Relaxed structures from a DFT study of interstitial C in Ga2O3 (C2/m)

They can include metastable forms, forms that only their symmetry keeps from distorting, and reference structures, such as a clean host or a free molecule. Many lattices were held, and may come from another functional. Learned potentials proposed many of the starting structures, and made any amorphous part.

A supercell with the defect (1 C, 32 Ga and 48 O atoms, charge +2), relaxed in r2SCAN:
81
Lattice="-7.5171 -1.5199 5.6388 -6.1283 7.5996 -0.0022 -4.7395 -7.5996 -5.6432" pbc="T T T"
O -8.837 -3.041 -5.313
Ga -6.96 -6.069 -4.601
Ga -6.964 -3.074 -4.61
O -5.035 -6.031 -4.264
Ga -10.185 0.048 -4.26
O -11.136 -1.482 -4.198
Ga -4.011 -4.524 -3.957
Ga -10.13 -3.019 -3.972
O -7.301 -7.587 -3.456
O -7.297 -1.5 -3.5
O -7.351 -4.564 -3.437
C -8.085 1.035 -2.638
O -9.224 0.398 -2.549
O -9.638 -6.094 -2.213
O -9.683 -3.007 -2.181
O -3.501 -1.517 -2.205
O -9.661 3.054 -2.16
Ga -6.803 -4.544 -1.7
Ga -12.872 -3.038 -1.686
Ga -6.84 -1.53 -1.706
Ga -12.925 0.012 -1.713
Ga -6.878 4.502 -1.669
O -11.926 -4.572 -1.372
O -5.819 -3.028 -1.402
O -11.888 -1.485 -1.399
O -11.913 1.525 -1.42
O -5.856 2.983 -1.396
O -5.775 -0.063 -1.338
Ga -6.792 1.443 -1.214
Ga -10.035 -7.638 -1.143
Ga -10.04 -4.585 -1.08
Ga -3.911 -2.993 -1.019
Ga -3.878 -0.005 -1.048
Ga -10.071 -1.642 -0.871
Ga -10.11 1.675 -0.846
O -14.26 -3.108 -0.452
O -8.149 -4.531 -0.396
O -8.198 -1.453 -0.4
O -14.26 -0.022 -0.403
O -2.008 0.008 -0.343
O -8.161 4.554 -0.318
O -8.253 1.581 -0.085
O -16.333 -1.603 0.171
O -10.219 -6.069 0.319
O -4.073 -1.51 0.343
O -10.265 0.01 0.283
O -4.106 1.517 0.335
O -10.228 -3.074 0.407
O -10.28 3.112 0.426
Ga -14.399 -1.662 0.788
Ga -14.454 1.591 0.885
Ga -8.319 6.091 1.035
Ga -8.347 -3.042 1.077
Ga -8.372 0.042 1.158
Ga -8.352 3.069 1.188
O -6.468 -3.009 1.347
O -12.608 1.488 1.348
O -12.567 -4.563 1.385
O -12.581 -1.522 1.362
O -6.443 0.043 1.363
O -6.41 3.061 1.413
Ga -5.442 -1.494 1.596
Ga -11.589 -3.048 1.706
Ga -11.581 -0.005 1.666
Ga -5.401 1.541 1.679
Ga -11.659 3.048 1.673
O -15.191 -0.118 1.863
O -8.693 -4.614 2.178
O -8.744 -1.514 2.191
O -8.68 4.611 2.228
O -8.77 1.535 2.327
O -11.068 6.053 3.35
O -11.07 -0.012 3.417
O -11.128 2.996 3.41
Ga -8.23 -1.544 3.954
Ga -8.202 1.504 4.057
O -13.395 4.515 4.227
O -7.21 -0.035 4.265
Ga -11.473 4.519 4.488
Ga -11.447 1.5 4.586
O -9.566 1.51 5.312

A supercell with the defect (1 C, 32 Ga and 48 O atoms, charge +2), relaxed in HSE06:
81
Lattice="-7.5171 -1.5199 5.6388 -6.1283 7.5996 -0.0022 -4.7395 -7.5996 -5.6432" pbc="T T T"
O -8.833 -3.042 -5.3
Ga -6.954 -6.071 -4.599
Ga -6.96 -3.078 -4.604
O -5.024 -6.036 -4.272
Ga -10.181 0.048 -4.275
O -11.124 -1.479 -4.207
Ga -4.015 -4.526 -3.957
Ga -10.136 -3.02 -3.971
O -7.271 -7.589 -3.455
O -7.272 -1.503 -3.5
O -7.321 -4.568 -3.434
C -8.084 1.039 -2.652
O -9.21 0.408 -2.57
O -9.663 -6.1 -2.218
O -9.708 -3.015 -2.179
O -3.534 -1.511 -2.207
O -9.687 3.057 -2.158
Ga -6.796 -4.544 -1.695
Ga -12.865 -3.038 -1.685
Ga -6.837 -1.526 -1.704
Ga -12.914 0.011 -1.71
Ga -6.872 4.505 -1.664
O -11.931 -4.572 -1.365
O -5.828 -3.024 -1.394
O -11.885 -1.487 -1.398
O -11.915 1.525 -1.413
O -5.866 2.984 -1.38
O -5.79 -0.055 -1.326
Ga -10.035 -7.644 -1.155
Ga -6.803 1.449 -1.219
Ga -10.044 -4.594 -1.086
Ga -3.915 -2.987 -1.023
Ga -3.889 0 -1.05
Ga -10.074 -1.655 -0.86
Ga -10.115 1.685 -0.836
O -14.258 -3.101 -0.462
O -8.152 -4.536 -0.406
O -8.206 -1.454 -0.413
O -14.26 -0.024 -0.419
O -2.014 0.009 -0.353
O -8.167 4.558 -0.33
O -8.255 1.581 -0.086
O -16.33 -1.605 0.167
O -10.215 -6.063 0.329
O -10.265 0.012 0.29
O -4.103 1.518 0.345
O -10.224 -3.071 0.422
O -4.074 -1.511 0.351
O -10.281 3.108 0.439
Ga -14.392 -1.667 0.781
Ga -14.453 1.597 0.877
Ga -8.317 6.092 1.034
Ga -8.345 -3.043 1.088
Ga -8.368 0.044 1.162
Ga -8.347 3.067 1.192
O -6.467 -3.014 1.342
O -12.609 1.489 1.344
O -12.56 -4.565 1.383
O -12.574 -1.522 1.352
O -6.44 0.04 1.362
O -6.404 3.06 1.41
Ga -5.449 -1.498 1.59
Ga -11.596 -3.049 1.703
Ga -11.591 -0.004 1.663
Ga -5.408 1.538 1.674
Ga -11.666 3.046 1.674
O -15.173 -0.123 1.856
O -8.669 -4.612 2.182
O -8.72 -1.51 2.194
O -8.648 4.608 2.227
O -8.745 1.534 2.332
O -11.09 6.049 3.341
O -11.098 -0.008 3.415
O -11.157 2.996 3.413
Ga -8.227 -1.541 3.958
Ga -8.198 1.504 4.063
O -13.401 4.519 4.23
O -7.214 -0.035 4.273
Ga -11.478 4.52 4.485
Ga -11.452 1.5 4.59
O -9.567 1.51 5.307

A supercell with the defect (1 C, 32 Ga and 48 O atoms, charge +2), relaxed in PBEsol:
81
Lattice="-7.5171 -1.5199 5.6388 -6.1283 7.5996 -0.0022 -4.7395 -7.5996 -5.6432" pbc="T T T"
O -8.836 -3.04 -5.313
Ga -6.957 -6.069 -4.597
Ga -6.961 -3.075 -4.605
O -5.031 -6.034 -4.262
Ga -10.183 0.046 -4.268
O -11.134 -1.481 -4.194
Ga -4.008 -4.527 -3.957
Ga -10.13 -3.018 -3.972
O -7.305 -7.589 -3.455
O -7.299 -1.499 -3.501
O -7.355 -4.565 -3.436
C -8.095 1.044 -2.641
O -9.223 0.388 -2.545
O -9.629 -6.096 -2.217
O -9.677 -3.007 -2.182
O -3.495 -1.515 -2.205
O -9.653 3.048 -2.159
Ga -6.8 -4.541 -1.701
Ga -12.867 -3.038 -1.687
Ga -6.839 -1.525 -1.707
Ga -12.922 0.012 -1.713
Ga -6.878 4.503 -1.669
O -11.926 -4.573 -1.372
O -5.821 -3.024 -1.403
O -11.888 -1.485 -1.398
O -11.916 1.527 -1.42
O -5.858 2.984 -1.397
O -5.78 -0.056 -1.336
Ga -10.034 -7.639 -1.151
Ga -6.802 1.45 -1.224
Ga -10.039 -4.587 -1.089
Ga -3.882 -0.003 -1.051
Ga -3.911 -2.992 -1.023
Ga -10.071 -1.644 -0.87
Ga -10.115 1.676 -0.839
O -14.256 -3.11 -0.454
O -8.147 -4.528 -0.397
O -8.199 -1.451 -0.398
O -14.257 -0.023 -0.403
O -2.009 0.009 -0.342
O -8.162 4.553 -0.318
O -8.253 1.58 -0.079
O -16.33 -1.607 0.164
O -10.218 -6.069 0.314
O -4.074 -1.51 0.342
O -10.267 0.011 0.285
O -4.105 1.517 0.335
O -10.228 -3.075 0.408
O -10.281 3.114 0.428
Ga -14.393 -1.665 0.786
Ga -14.451 1.593 0.883
Ga -8.319 6.091 1.036
Ga -8.347 -3.041 1.083
Ga -8.369 0.042 1.164
Ga -8.35 3.068 1.196
O -6.467 -3.01 1.347
O -12.608 1.488 1.349
O -12.561 -4.565 1.388
O -12.578 -1.522 1.366
O -6.442 0.041 1.366
O -6.407 3.062 1.412
Ga -5.442 -1.495 1.596
Ga -11.589 -3.049 1.707
Ga -11.584 -0.005 1.67
Ga -5.404 1.54 1.676
Ga -11.662 3.048 1.675
O -15.209 -0.114 1.85
O -8.699 -4.614 2.178
O -8.752 -1.512 2.194
O -8.684 4.611 2.229
O -8.776 1.534 2.332
O -11.06 6.052 3.347
O -11.064 -0.01 3.418
O -11.124 2.995 3.41
Ga -8.23 -1.544 3.955
Ga -8.202 1.503 4.059
O -13.398 4.515 4.226
O -7.211 -0.036 4.268
Ga -11.474 4.519 4.481
Ga -11.449 1.5 4.587
O -9.565 1.511 5.315

A supercell with the defect (1 C, 32 Ga and 48 O atoms, charge +2), relaxed in RPBE:
81
Lattice="-7.5171 -1.5199 5.6388 -6.1283 7.5996 -0.0022 -4.7395 -7.5996 -5.6432" pbc="T T T"
O -8.847 -3.04 -5.334
Ga -6.967 -6.066 -4.589
Ga -6.966 -3.072 -4.604
Ga -10.197 0.046 -4.26
O -5.04 -6.026 -4.244
O -11.15 -1.485 -4.173
Ga -3.995 -4.523 -3.953
Ga -10.119 -3.015 -3.976
O -7.346 -1.498 -3.493
O -7.358 -7.585 -3.446
O -7.408 -4.557 -3.433
C -8.115 0.981 -2.609
O -9.257 0.326 -2.501
O -9.577 -6.09 -2.217
O -9.62 -2.99 -2.194
O -3.43 -1.524 -2.213
O -9.611 3.043 -2.162
Ga -6.807 -4.54 -1.708
Ga -12.868 -3.034 -1.687
Ga -6.838 -1.531 -1.708
Ga -12.937 0.014 -1.711
Ga -6.889 4.492 -1.674
O -11.914 -4.572 -1.395
O -5.808 -3.028 -1.416
O -11.884 -1.478 -1.407
O -5.749 -0.072 -1.364
O -11.917 1.528 -1.434
O -5.853 2.967 -1.446
Ga -6.785 1.424 -1.221
Ga -10.03 -7.63 -1.146
Ga -10.025 -4.571 -1.097
Ga -3.856 -0.008 -1.061
Ga -3.898 -2.997 -1.029
Ga -10.053 -1.615 -0.902
Ga -10.114 1.674 -0.848
O -8.135 -4.518 -0.385
O -14.248 -3.113 -0.441
O -8.179 -1.442 -0.383
O -14.252 -0.022 -0.37
O -1.988 0.01 -0.326
O -8.148 4.548 -0.3
O -8.241 1.589 -0.08
O -16.344 -1.61 0.167
O -10.229 -6.066 0.297
O -4.077 -1.511 0.333
O -10.273 0.016 0.277
O -4.115 1.518 0.32
O -10.239 -3.065 0.382
O -10.29 3.119 0.418
Ga -14.401 -1.663 0.803
Ga -14.46 1.595 0.897
Ga -8.329 6.09 1.05
Ga -8.357 -3.034 1.081
Ga -8.375 0.044 1.17
Ga -8.358 3.073 1.204
O -12.564 -4.561 1.397
O -6.474 -3 1.362
O -12.587 -1.519 1.393
O -6.442 0.048 1.37
O -12.614 1.489 1.362
O -6.408 3.067 1.417
Ga -5.432 -1.488 1.602
Ga -11.574 -3.045 1.709
Ga -11.575 -0.002 1.675
Ga -5.391 1.546 1.684
Ga -11.661 3.052 1.675
O -15.292 -0.108 1.885
O -8.752 -4.613 2.18
O -8.796 -1.511 2.198
O -8.739 4.612 2.243
O -8.817 1.536 2.333
O -11.015 6.06 3.349
O -11.008 -0.011 3.411
O -11.073 2.996 3.398
Ga -8.231 -1.551 3.949
Ga -8.204 1.504 4.053
O -13.391 4.505 4.214
O -7.205 -0.037 4.252
Ga -11.464 4.518 4.471
Ga -11.442 1.5 4.574
O -9.554 1.513 5.322
